Relaxed structures from a DFT study of a Si dangling bond (backed by two Si and one Ge, a model of the Pb1 centre) near the interface of SiO2 on Si0.5Ge0.5(001) strained to Si

They can include metastable forms and reference structures, such as a clean host or a free molecule. Learned potentials proposed many of the starting structures, and made any amorphous part.

A periodic cell (Ge44H5O69Si89, charge -1), relaxed in r2SCAN:
207
Lattice="10.8886 0 0 0 10.8886 0 0.5626 0.159 30.5215" pbc="T T T"
O 2.881 8.151 0.129
O 8.394 2.66 0.247
Si 4.418 4.139 0.625
Si 1.71 7.076 0.586
Si 3.952 9.312 0.624
Si 1.335 1.234 0.705
Si 9.159 9.096 0.742
Si 7.298 1.534 0.761
Si 9.463 3.774 0.84
Si 7.52 7.342 0.756
Si 2.819 5.385 1.864
Ge 5.638 8.22 1.939
Ge 5.737 2.792 2.046
Si 8.329 5.488 1.995
Ge 0.157 8.223 1.962
Si 2.827 10.869 2
Si 8.296 10.812 2.113
Ge 0.121 2.623 2.175
Ge 4.223 6.756 3.304
Ge 4.234 1.38 3.359
Si 1.552 4.075 3.392
Ge 9.73 6.784 3.429
Si 1.507 9.546 3.431
Si 7.037 4.152 3.473
Si 6.896 9.545 3.482
Ge 9.636 1.255 3.558
Si 2.894 8.167 4.743
Si 2.904 2.758 4.79
Ge 5.573 5.427 4.833
Si 8.322 8.185 4.796
Si 8.338 2.756 4.856
Ge 0.192 5.388 4.851
Ge 0.163 10.802 4.931
Ge 5.55 10.89 4.87
Ge 1.564 1.378 6.229
Ge 6.98 1.388 6.25
Si 4.21 4.077 6.239
Ge 1.587 6.811 6.217
Ge 6.991 6.818 6.226
Si 4.173 9.502 6.22
Si 9.684 4.057 6.257
Si 9.629 9.478 6.275
Si 2.888 5.417 7.647
Si 8.322 5.398 7.617
Ge 0.166 8.162 7.646
Ge 5.594 8.207 7.639
Si 2.856 10.846 7.627
Si 8.308 10.861 7.648
Ge 0.177 2.739 7.676
Ge 5.6 2.766 7.66
Ge 4.195 1.349 9.018
Ge 9.668 6.755 9.032
Ge 9.649 1.342 9.076
Si 1.566 4.082 9.065
Si 7.006 4.089 9.057
Ge 4.223 6.801 9.069
Si 1.528 9.524 9.05
Si 6.968 9.543 9.059
Si 8.322 8.16 10.396
Si 2.91 2.742 10.453
Si 8.318 2.752 10.481
Ge 5.631 5.411 10.475
Ge 11.051 5.384 10.468
Si 2.871 8.206 10.458
Ge 11.045 10.838 10.485
Ge 5.567 10.887 10.452
Si 9.615 9.469 11.82
Ge 1.576 1.363 11.86
Ge 6.92 1.4 11.884
Si 4.252 4.067 11.872
Si 9.678 4.063 11.894
Ge 1.557 6.788 11.863
Ge 7.03 6.81 11.877
Si 4.187 9.568 11.866
Si 2.931 5.403 13.248
Ge 10.977 8.126 13.239
Ge 5.605 8.237 13.208
Si 8.232 10.794 13.161
Ge 11.079 2.721 13.275
Si 8.363 5.417 13.304
Si 2.885 10.896 13.328
Ge 5.583 2.797 13.401
Ge 9.587 1.25 14.493
Si 1.6 4.087 14.646
Ge 4.29 6.833 14.627
Si 1.481 9.468 14.578
Si 6.937 9.535 14.673
Ge 4.173 1.402 14.849
Si 7.075 4.12 14.77
Ge 9.686 6.759 14.787
Si 10.945 10.766 15.863
Si 8.506 2.714 16.017
Si 2.82 8.156 15.96
Ge 11.107 5.3 16.127
Ge 5.84 5.682 16.124
Si 8.297 8.231 16.083
Si 2.984 3.002 16.239
Ge 5.651 10.898 16.175
O 1.003 1.018 16.547
Si 4.009 9.593 17.342
Si 7.363 1.203 17.394
Si 4.235 4.592 17.363
Si 1.821 6.559 17.364
Si 9.461 9.768 17.369
Si 9.919 3.789 17.539
Si 0.667 2.139 17.702
O 2.2 2.748 17.705
Ge 6.978 7.161 17.774
O 3.091 5.654 17.899
O 8.42 10.931 17.912
H 3.084 10.548 18.02
O 6.81 2.012 18.708
O 5.017 3.982 18.66
O 1.13 7.217 18.692
O 10.017 8.976 18.703
Si 5.367 8.542 18.879
O 11.205 1.203 19.008
Si 6.328 3.394 19.394
Si 10.672 7.682 19.439
O 7.536 4.47 19.505
O 9.629 6.439 19.515
Si 8.058 6.008 19.655
O 5.954 9.834 19.742
O 4.781 7.514 20.035
Si 10.918 1.246 20.584
O 5.846 3.059 20.89
O 11.107 8.155 20.93
O 9.331 1.173 20.976
O 0.657 2.612 21.155
O 7.774 6.352 21.246
Si 5.657 10.386 21.237
O 0.713 10.804 21.239
O 4.646 0.752 21.323
O 3.254 2.942 21.53
Si 4.589 7.648 21.638
Si 4.713 2.314 21.747
O 1.603 4.966 21.885
Si 10.966 9.457 21.872
O 7.051 10.882 21.865
Si 1.772 3.342 22.048
O 3.059 7.263 21.996
Si 8.613 0.247 22.101
O 4.968 9.168 22.07
O 9.38 9.709 22.131
O 5.53 6.637 22.471
Si 7.039 6.098 22.664
Si 2.339 6.068 22.807
O 7.021 4.534 23.121
O 5.213 2.519 23.283
O 0.811 9.181 23.284
O 8.768 0.96 23.542
O 1.493 2.844 23.562
O 3.474 5.235 23.611
O 1.347 6.691 23.917
O 7.707 6.946 23.881
Si 6.227 3.494 24.087
H 1.979 3.242 24.291
Si 0.677 8.064 24.436
O 10.027 7.755 24.738
O 7.228 2.557 24.946
Si 8.12 1.207 24.988
Si 3.945 5.118 25.138
O 5.372 4.374 25.151
Si 8.6 7.212 25.198
O 7.222 10.799 25.422
O 2.785 4.2 25.817
O 4.063 6.576 25.815
O 1.368 8.594 25.784
O 9.349 1.441 26.017
O 8.766 5.811 26.017
O 7.974 8.353 26.177
O 5.458 8.835 26.202
H 2.83 10.588 26.332
Si 6.908 9.551 26.415
O 0.798 2.675 26.662
Si 4.567 7.664 26.903
Si 2.157 9.426 26.921
Si 10.189 2.231 27.139
Si 2.074 3.557 27.114
O 9.4 3.611 27.49
Si 9.009 5.191 27.491
O 3.274 8.402 27.545
O 3.163 2.612 27.842
O 5.328 4.159 27.911
O 6.945 10.167 27.921
O 5.438 6.841 28.006
O 1.114 9.949 28.047
O 1.662 4.768 28.091
O 5.428 1.455 28.243
O 10.224 6.034 28.191
O 7.639 5.362 28.328
O 10.377 1.182 28.368
Si 4.615 2.825 28.516
Si 6.054 5.456 28.587
Si 6.193 0.23 28.993
Si 0.618 5.53 29.056
Si 11.046 10.761 29.069
O 9.936 9.744 29.684
O 1.436 6.723 29.777
H 7.781 7.272 29.846
O 5.123 10.216 29.813
O 7.279 0.912 29.969
O 4.471 3.127 30.102
O 10.939 4.466 30.12
H 2.471 2.297 30.232
O 5.779 5.389 30.191
O 0.984 0.329 30.375

A periodic cell (Ge44H5O69Si89, charge +1), relaxed in r2SCAN:
207
Lattice="10.8886 0 0 0 10.8886 0 0.5626 0.159 30.5215" pbc="T T T"
O 2.864 8.155 0.141
O 8.376 2.664 0.254
Si 4.402 4.133 0.625
Si 1.693 7.077 0.581
Si 3.937 9.317 0.622
Si 1.32 1.231 0.701
Si 9.138 9.097 0.74
Si 7.285 1.534 0.758
Si 9.447 3.78 0.831
Si 7.499 7.343 0.753
Si 2.804 5.388 1.864
Ge 5.622 8.226 1.938
Ge 5.72 2.788 2.047
Si 8.31 5.492 1.991
Ge 0.138 8.225 1.958
Si 2.814 10.875 2.001
Si 8.283 10.815 2.116
Ge 0.108 2.63 2.167
Ge 4.205 6.763 3.299
Ge 4.216 1.385 3.357
Si 1.532 4.081 3.388
Ge 9.71 6.79 3.423
Si 1.488 9.55 3.421
Si 7.018 4.156 3.465
Si 6.878 9.55 3.479
Ge 9.621 1.266 3.551
Si 2.876 8.174 4.738
Si 2.887 2.765 4.786
Ge 0.168 5.395 4.846
Ge 5.556 5.434 4.826
Si 8.305 8.191 4.792
Si 8.32 2.764 4.851
Ge 0.145 10.808 4.924
Ge 5.53 10.896 4.867
Ge 1.545 1.384 6.218
Ge 6.961 1.394 6.24
Si 4.193 4.088 6.23
Ge 1.566 6.816 6.206
Ge 6.971 6.825 6.218
Si 4.153 9.512 6.213
Si 9.657 4.072 6.254
Si 9.609 9.488 6.267
Si 2.868 5.427 7.638
Si 8.294 5.411 7.623
Ge 0.148 8.17 7.636
Ge 5.575 8.216 7.631
Si 2.837 10.858 7.624
Si 8.287 10.869 7.641
Ge 0.156 2.749 7.66
Ge 5.584 2.778 7.652
Ge 4.18 1.364 9.008
Si 1.543 4.089 9.046
Ge 9.645 6.775 9.027
Si 1.507 9.532 9.04
Si 6.946 9.552 9.048
Ge 9.628 1.359 9.057
Si 6.973 4.099 9.062
Ge 4.201 6.815 9.056
Si 2.881 2.753 10.441
Si 8.298 8.178 10.395
Ge 5.547 10.898 10.443
Si 8.3 2.76 10.474
Ge 5.588 5.424 10.48
Ge 11.034 5.394 10.451
Si 2.853 8.22 10.45
Ge 11.018 10.852 10.467
Ge 1.563 1.356 11.845
Ge 1.535 6.796 11.844
Si 9.595 9.502 11.815
Ge 6.898 1.413 11.872
Si 4.195 4.077 11.872
Si 9.664 4.077 11.872
Ge 7.005 6.819 11.861
Si 4.169 9.582 11.854
Ge 10.967 8.151 13.207
Ge 5.586 8.25 13.193
Si 8.201 10.816 13.177
Ge 11.07 2.734 13.26
Si 2.885 5.429 13.273
Si 8.345 5.42 13.277
Si 2.868 10.9 13.33
Ge 5.534 2.799 13.368
Ge 9.636 1.231 14.494
Ge 4.273 6.856 14.619
Si 1.474 9.457 14.571
Si 1.588 4.044 14.679
Si 7 4.155 14.71
Ge 9.639 6.805 14.732
Si 6.914 9.534 14.672
Ge 4.164 1.404 14.843
Si 8.325 2.654 15.948
Si 10.947 10.725 15.89
Si 2.828 8.177 15.975
Ge 11.123 5.455 16.11
Ge 5.823 5.713 16.105
Si 8.268 8.23 16.083
Ge 5.619 10.879 16.175
Si 3.016 2.999 16.269
O 1.046 0.939 16.597
Si 10.085 3.607 17.042
Si 7.322 1.124 17.431
Si 4.275 4.596 17.374
Si 1.889 6.592 17.421
Si 4.008 9.59 17.381
Si 9.455 9.726 17.377
Si 0.772 2.032 17.766
O 2.25 2.706 17.751
Ge 6.979 7.144 17.781
O 3.112 5.632 17.927
O 8.433 10.907 17.915
H 3.089 10.54 18.073
O 5.112 3.994 18.633
O 6.82 1.961 18.73
O 1.163 7.214 18.731
O 10.015 8.922 18.692
Si 5.386 8.538 18.906
O 11.159 1.225 19.057
O 7.705 4.388 19.342
Si 6.409 3.386 19.38
O 9.668 6.359 19.445
Si 10.675 7.645 19.456
Si 8.09 5.96 19.634
O 5.991 9.839 19.727
O 4.797 7.518 20.048
Si 10.948 1.242 20.664
O 5.941 3.135 20.888
O 11.063 8.119 20.947
O 9.366 1.204 21.047
O 4.708 0.819 21.242
O 0.749 2.601 21.158
O 7.78 6.246 21.209
Si 5.68 10.42 21.22
O 0.728 10.763 21.234
O 3.336 3.013 21.474
Si 4.784 2.367 21.723
Si 4.606 7.677 21.659
O 1.635 4.971 21.912
Si 10.96 9.43 21.895
O 7.073 10.9 21.853
O 3.084 7.272 22.01
O 4.955 9.218 22.04
Si 8.625 0.252 22.146
Si 1.859 3.354 22.056
O 9.38 9.709 22.135
O 5.589 6.697 22.475
Si 7.073 6.096 22.675
Si 2.372 6.077 22.838
O 7.026 4.548 23.158
O 5.258 2.526 23.262
O 0.814 9.16 23.29
O 1.622 2.794 23.548
O 8.774 0.942 23.587
O 3.521 5.25 23.623
O 7.803 6.96 23.833
O 1.38 6.695 23.945
Si 6.241 3.495 24.119
H 2.046 3.211 24.306
Si 0.711 8.067 24.474
O 10.072 7.752 24.809
Si 8.113 1.195 25.032
O 7.24 2.556 24.969
O 5.369 4.352 25.18
Si 3.949 5.109 25.166
Si 8.624 7.211 25.207
O 7.196 10.796 25.435
O 2.771 4.19 25.808
O 1.429 8.636 25.784
O 4.058 6.559 25.854
O 8.743 5.802 26.016
O 9.338 1.415 26.061
O 7.963 8.35 26.161
O 5.446 8.822 26.212
Si 6.893 9.54 26.423
H 2.873 10.618 26.416
O 0.788 2.668 26.662
Si 4.563 7.657 26.934
Si 2.184 9.444 26.961
Si 2.064 3.55 27.114
Si 10.187 2.228 27.162
O 9.395 3.609 27.498
Si 9.001 5.187 27.493
O 3.278 8.398 27.587
O 3.158 2.61 27.84
O 5.32 4.161 27.926
O 6.936 10.153 27.931
O 5.443 6.843 28.035
O 1.655 4.763 28.09
O 1.11 9.944 28.07
O 5.425 1.456 28.248
O 10.219 6.037 28.18
O 7.638 5.357 28.343
O 10.388 1.194 28.403
Si 4.606 2.823 28.519
Si 6.054 5.453 28.603
Si 6.183 0.226 28.993
Si 0.609 5.531 29.046
Si 11.039 10.757 29.085
O 9.917 9.743 29.688
O 1.426 6.723 29.775
H 7.758 7.275 29.845
O 5.108 10.22 29.817
O 7.269 0.902 29.977
O 4.449 3.121 30.108
O 10.923 4.476 30.119
H 2.442 2.283 30.21
O 5.78 5.379 30.21
O 0.965 0.303 30.411

A periodic cell (Ge44H5O69Si89, net moment 1 μB), relaxed in r2SCAN:
207
Lattice="10.8886 0 0 0 10.8886 0 0.5626 0.159 30.5215" pbc="T T T"
O 2.871 8.152 0.133
O 8.384 2.661 0.248
Si 4.407 4.134 0.627
Si 1.7 7.075 0.583
Si 3.943 9.313 0.622
Si 1.327 1.231 0.702
Si 9.147 9.095 0.742
Si 7.291 1.533 0.759
Si 9.453 3.776 0.833
Si 7.508 7.342 0.754
Si 2.809 5.386 1.862
Ge 5.628 8.222 1.938
Ge 5.728 2.789 2.046
Si 8.319 5.489 1.991
Ge 0.147 8.222 1.959
Si 2.82 10.871 1.999
Si 8.288 10.813 2.113
Ge 0.113 2.627 2.168
Ge 4.212 6.758 3.3
Ge 4.224 1.381 3.358
Si 1.54 4.077 3.39
Ge 9.719 6.785 3.424
Si 1.496 9.547 3.425
Si 7.027 4.154 3.468
Si 6.886 9.547 3.48
Ge 9.627 1.26 3.553
Si 2.883 8.17 4.737
Si 2.894 2.761 4.786
Ge 0.178 5.391 4.847
Ge 5.562 5.429 4.827
Si 8.313 8.187 4.791
Si 8.328 2.76 4.85
Ge 0.152 10.805 4.925
Ge 5.539 10.892 4.868
Ge 1.553 1.38 6.222
Ge 6.969 1.391 6.244
Si 4.2 4.081 6.233
Ge 1.575 6.813 6.21
Ge 6.98 6.82 6.219
Si 4.161 9.506 6.215
Si 9.669 4.063 6.254
Si 9.618 9.482 6.268
Si 2.876 5.421 7.639
Si 8.306 5.404 7.616
Ge 0.156 8.167 7.637
Ge 5.583 8.21 7.63
Si 2.845 10.851 7.623
Si 8.296 10.864 7.64
Ge 0.165 2.742 7.664
Ge 5.591 2.771 7.653
Ge 4.184 1.357 9.01
Ge 9.655 6.764 9.026
Si 1.516 9.528 9.044
Si 6.955 9.547 9.049
Ge 9.638 1.348 9.063
Si 1.552 4.084 9.052
Si 6.989 4.093 9.056
Ge 4.21 6.808 9.058
Si 2.891 2.745 10.442
Si 2.86 8.211 10.449
Si 8.308 8.169 10.389
Ge 5.557 10.892 10.442
Si 8.309 2.754 10.472
Ge 5.609 5.417 10.47
Ge 11.04 5.387 10.454
Ge 11.031 10.845 10.474
Ge 1.544 6.789 11.848
Si 9.602 9.484 11.812
Ge 1.566 1.362 11.854
Ge 6.91 1.405 11.874
Si 4.221 4.073 11.864
Si 9.67 4.067 11.88
Ge 7.015 6.814 11.862
Si 4.175 9.575 11.854
Ge 10.97 8.136 13.214
Ge 5.593 8.245 13.19
Si 8.218 10.803 13.165
Ge 11.073 2.73 13.268
Si 2.909 5.414 13.253
Si 8.351 5.416 13.281
Si 2.874 10.896 13.323
Ge 5.554 2.795 13.374
Ge 9.606 1.242 14.494
Ge 4.277 6.85 14.613
Si 1.472 9.461 14.568
Si 1.593 4.075 14.662
Si 7.023 4.144 14.728
Ge 9.653 6.787 14.75
Si 6.92 9.534 14.665
Ge 4.167 1.401 14.839
Si 10.941 10.739 15.871
Si 8.376 2.664 15.96
Si 2.822 8.169 15.962
Ge 11.131 5.404 16.099
Ge 5.826 5.706 16.104
Si 8.275 8.231 16.074
Si 3.007 3.001 16.246
Ge 5.627 10.882 16.169
O 1.033 0.956 16.578
Si 10.028 3.665 17.236
Si 7.328 1.151 17.41
Si 4.258 4.598 17.36
Si 1.859 6.583 17.393
Si 4.004 9.59 17.361
Si 9.453 9.741 17.366
Si 0.749 2.058 17.741
O 2.245 2.711 17.728
Ge 6.971 7.155 17.771
O 3.099 5.64 17.911
O 8.425 10.918 17.908
H 3.084 10.543 18.049
O 5.077 3.994 18.635
O 6.81 1.974 18.722
O 1.153 7.219 18.715
O 10.008 8.939 18.691
Si 5.375 8.541 18.889
O 11.198 1.206 19.044
Si 6.38 3.391 19.373
O 7.654 4.414 19.377
Si 10.67 7.655 19.439
O 9.653 6.378 19.452
Si 8.073 5.98 19.627
O 5.979 9.837 19.726
O 4.792 7.519 20.043
Si 10.947 1.235 20.635
O 5.912 3.122 20.882
O 11.066 8.123 20.936
O 9.361 1.189 21.016
O 0.721 2.598 21.162
O 7.776 6.278 21.212
Si 5.673 10.412 21.217
O 0.725 10.768 21.24
O 4.691 0.803 21.259
O 3.313 2.993 21.488
Si 4.603 7.672 21.649
Si 4.766 2.356 21.722
O 1.626 4.967 21.904
Si 10.957 9.429 21.883
O 7.067 10.898 21.85
O 3.079 7.269 22.007
O 4.958 9.209 22.046
Si 8.623 0.25 22.124
Si 1.834 3.348 22.053
O 9.376 9.705 22.132
O 5.575 6.687 22.476
Si 7.065 6.1 22.665
Si 2.366 6.072 22.827
O 7.026 4.548 23.143
O 5.247 2.527 23.262
O 0.808 9.156 23.283
O 8.774 0.948 23.564
O 1.588 2.808 23.553
O 3.512 5.244 23.616
O 7.785 6.957 23.84
O 1.375 6.688 23.938
Si 6.24 3.497 24.104
H 2.033 3.221 24.301
Si 0.705 8.06 24.463
O 10.066 7.744 24.801
Si 8.119 1.199 25.011
O 7.24 2.557 24.955
O 5.374 4.357 25.169
Si 3.952 5.111 25.155
Si 8.619 7.209 25.204
O 7.208 10.797 25.426
O 2.778 4.194 25.809
O 4.064 6.564 25.839
O 1.423 8.626 25.776
O 9.347 1.424 26.038
O 8.742 5.802 26.016
O 7.967 8.351 26.161
O 5.452 8.827 26.206
Si 6.9 9.545 26.417
H 2.867 10.61 26.397
O 0.795 2.671 26.659
Si 4.569 7.658 26.922
Si 2.181 9.437 26.949
Si 2.07 3.552 27.113
Si 10.191 2.226 27.15
O 9.398 3.606 27.49
Si 9.004 5.184 27.491
O 3.281 8.396 27.573
O 3.162 2.611 27.838
O 5.325 4.159 27.919
O 6.94 10.159 27.924
O 5.45 6.841 28.02
O 1.66 4.765 28.089
O 1.111 9.94 28.059
O 5.426 1.454 28.244
O 10.223 6.033 28.176
O 7.642 5.352 28.341
O 10.387 1.185 28.384
Si 4.612 2.823 28.517
Si 6.056 5.452 28.599
Si 6.188 0.226 28.993
Si 0.612 5.53 29.049
Si 11.044 10.755 29.078
O 9.925 9.743 29.686
O 1.429 6.722 29.774
H 7.769 7.274 29.845
O 5.115 10.216 29.813
O 7.273 0.905 29.972
O 4.459 3.123 30.104
O 10.926 4.47 30.114
H 2.455 2.287 30.218
O 5.778 5.383 30.202
O 0.977 0.312 30.393

A periodic cell (Ge44H5O69Si89, charge +1), relaxed in r2SCAN:
207
Lattice="10.8886 0 0 0 10.8886 0 0.5626 0.159 30.5215" pbc="T T T"
O 2.864 8.157 0.139
O 8.379 2.664 0.253
Si 4.402 4.135 0.614
Si 1.694 7.077 0.573
Si 3.94 9.317 0.613
Si 1.319 1.228 0.69
Si 7.5 7.341 0.747
Si 9.139 9.096 0.731
Si 7.287 1.532 0.75
Si 9.452 3.779 0.826
Si 2.808 5.39 1.862
Ge 5.624 8.224 1.934
Ge 5.72 2.788 2.041
Si 8.313 5.491 1.99
Ge 0.138 8.224 1.955
Si 2.817 10.876 1.996
Si 8.287 10.814 2.113
Ge 0.114 2.629 2.163
Ge 4.209 6.762 3.294
Ge 4.22 1.384 3.352
Si 1.537 4.08 3.382
Ge 9.715 6.788 3.419
Si 1.492 9.549 3.413
Ge 9.627 1.265 3.545
Si 7.02 4.153 3.457
Si 6.882 9.548 3.473
Si 2.88 8.174 4.74
Si 2.89 2.764 4.788
Ge 0.176 5.394 4.845
Ge 5.562 5.435 4.826
Si 8.309 8.189 4.794
Si 8.324 2.762 4.853
Ge 0.151 10.806 4.923
Ge 5.536 10.896 4.866
Ge 1.549 1.381 6.217
Ge 6.965 1.391 6.24
Si 4.199 4.087 6.226
Si 9.667 4.069 6.249
Ge 1.571 6.814 6.206
Ge 6.976 6.821 6.217
Si 4.16 9.511 6.21
Si 9.616 9.487 6.264
Si 2.876 5.426 7.645
Si 8.306 5.408 7.624
Ge 0.154 8.169 7.642
Ge 5.579 8.213 7.636
Si 2.845 10.855 7.629
Si 8.294 10.868 7.647
Ge 0.161 2.745 7.667
Ge 5.588 2.775 7.657
Ge 4.183 1.363 9.011
Si 1.55 4.086 9.05
Ge 9.653 6.77 9.029
Si 1.515 9.53 9.043
Si 6.952 9.549 9.049
Ge 9.635 1.355 9.064
Si 6.986 4.096 9.057
Ge 4.208 6.812 9.06
Si 8.304 8.173 10.401
Ge 5.554 10.897 10.45
Si 2.888 2.75 10.453
Si 8.305 2.758 10.483
Ge 5.606 5.422 10.481
Ge 11.041 5.393 10.462
Si 2.857 8.215 10.461
Ge 11.029 10.85 10.48
Si 9.602 9.49 11.817
Ge 1.565 1.361 11.857
Ge 6.905 1.409 11.879
Si 4.217 4.076 11.871
Si 9.67 4.072 11.882
Ge 1.543 6.792 11.855
Ge 7.014 6.817 11.87
Si 4.174 9.58 11.858
Ge 10.969 8.142 13.225
Ge 5.59 8.248 13.204
Si 8.214 10.808 13.175
Ge 11.07 2.731 13.28
Si 2.905 5.418 13.27
Si 8.352 5.42 13.293
Si 2.874 10.901 13.337
Ge 5.55 2.799 13.385
Ge 9.609 1.241 14.5
Ge 4.275 6.853 14.624
Si 1.475 9.464 14.578
Si 1.594 4.068 14.673
Si 7.021 4.148 14.735
Si 6.921 9.536 14.674
Ge 4.166 1.405 14.849
Ge 9.653 6.791 14.758
Si 10.941 10.742 15.885
Si 8.37 2.664 15.971
Si 2.822 8.173 15.976
Ge 11.131 5.411 16.114
Ge 5.827 5.712 16.115
Si 8.275 8.233 16.088
Ge 5.626 10.883 16.179
Si 3.008 3.004 16.266
O 1.025 0.976 16.574
Si 10.033 3.661 17.223
Si 7.327 1.148 17.426
Si 4.263 4.6 17.377
Si 1.865 6.587 17.412
Si 4.005 9.593 17.372
Si 9.456 9.741 17.383
O 2.243 2.713 17.742
Si 0.75 2.056 17.762
Ge 6.976 7.154 17.783
O 3.103 5.641 17.921
O 8.427 10.917 17.915
H 3.083 10.549 18.053
O 5.089 3.997 18.642
O 6.81 1.973 18.731
O 1.155 7.222 18.727
O 10.01 8.936 18.7
Si 5.377 8.543 18.903
O 11.191 1.194 19.048
Si 6.388 3.391 19.387
O 7.669 4.407 19.37
O 9.657 6.374 19.453
Si 10.671 7.654 19.457
Si 8.081 5.973 19.639
O 5.979 9.842 19.728
O 4.79 7.519 20.045
Si 10.95 1.232 20.646
O 5.921 3.128 20.893
O 9.364 1.189 21.023
O 11.064 8.122 20.95
O 0.731 2.6 21.148
O 7.777 6.271 21.216
Si 5.675 10.416 21.224
O 0.73 10.765 21.247
O 4.697 0.809 21.259
O 3.319 3 21.485
Si 4.769 2.36 21.73
Si 4.6 7.673 21.655
O 1.626 4.969 21.901
Si 10.96 9.431 21.899
O 7.071 10.896 21.852
Si 1.838 3.35 22.049
O 3.076 7.271 22.007
O 4.957 9.211 22.046
Si 8.624 0.252 22.133
O 9.38 9.709 22.144
O 5.574 6.687 22.474
Si 7.063 6.098 22.672
Si 2.364 6.072 22.828
O 7.025 4.548 23.151
O 5.248 2.526 23.27
O 0.813 9.157 23.296
O 1.588 2.804 23.545
O 8.77 0.957 23.57
O 3.513 5.245 23.615
O 7.781 6.96 23.841
O 1.374 6.686 23.941
Si 6.239 3.497 24.113
H 2.032 3.212 24.296
Si 0.705 8.056 24.47
O 10.065 7.74 24.803
Si 8.114 1.2 25.017
O 7.237 2.559 24.968
O 5.37 4.36 25.175
Si 3.948 5.112 25.155
Si 8.617 7.209 25.204
O 7.203 10.797 25.425
O 2.774 4.192 25.805
O 4.056 6.563 25.843
O 1.417 8.615 25.79
O 9.339 1.417 26.049
O 8.736 5.8 26.016
O 7.966 8.35 26.164
O 5.449 8.825 26.203
Si 6.897 9.542 26.412
H 2.86 10.609 26.393
O 0.79 2.668 26.657
Si 4.566 7.659 26.921
Si 2.181 9.436 26.951
Si 2.065 3.55 27.105
Si 10.187 2.226 27.151
O 9.397 3.606 27.497
Si 8.999 5.183 27.489
O 3.283 8.401 27.581
O 3.157 2.609 27.836
O 5.321 4.16 27.921
O 6.937 10.156 27.922
O 5.447 6.844 28.023
O 1.657 4.761 28.087
O 1.116 9.941 28.069
O 5.425 1.458 28.247
O 10.217 6.035 28.178
O 7.64 5.351 28.346
O 10.388 1.191 28.393
Si 4.605 2.824 28.512
Si 6.054 5.454 28.593
Si 6.186 0.226 28.984
Si 0.609 5.53 29.038
Si 11.04 10.755 29.075
O 9.917 9.741 29.68
O 1.427 6.722 29.77
H 7.76 7.268 29.839
O 5.113 10.219 29.812
O 7.272 0.899 29.972
O 4.445 3.124 30.103
O 10.928 4.476 30.117
H 2.442 2.278 30.198
O 5.775 5.384 30.202
O 0.959 0.302 30.408
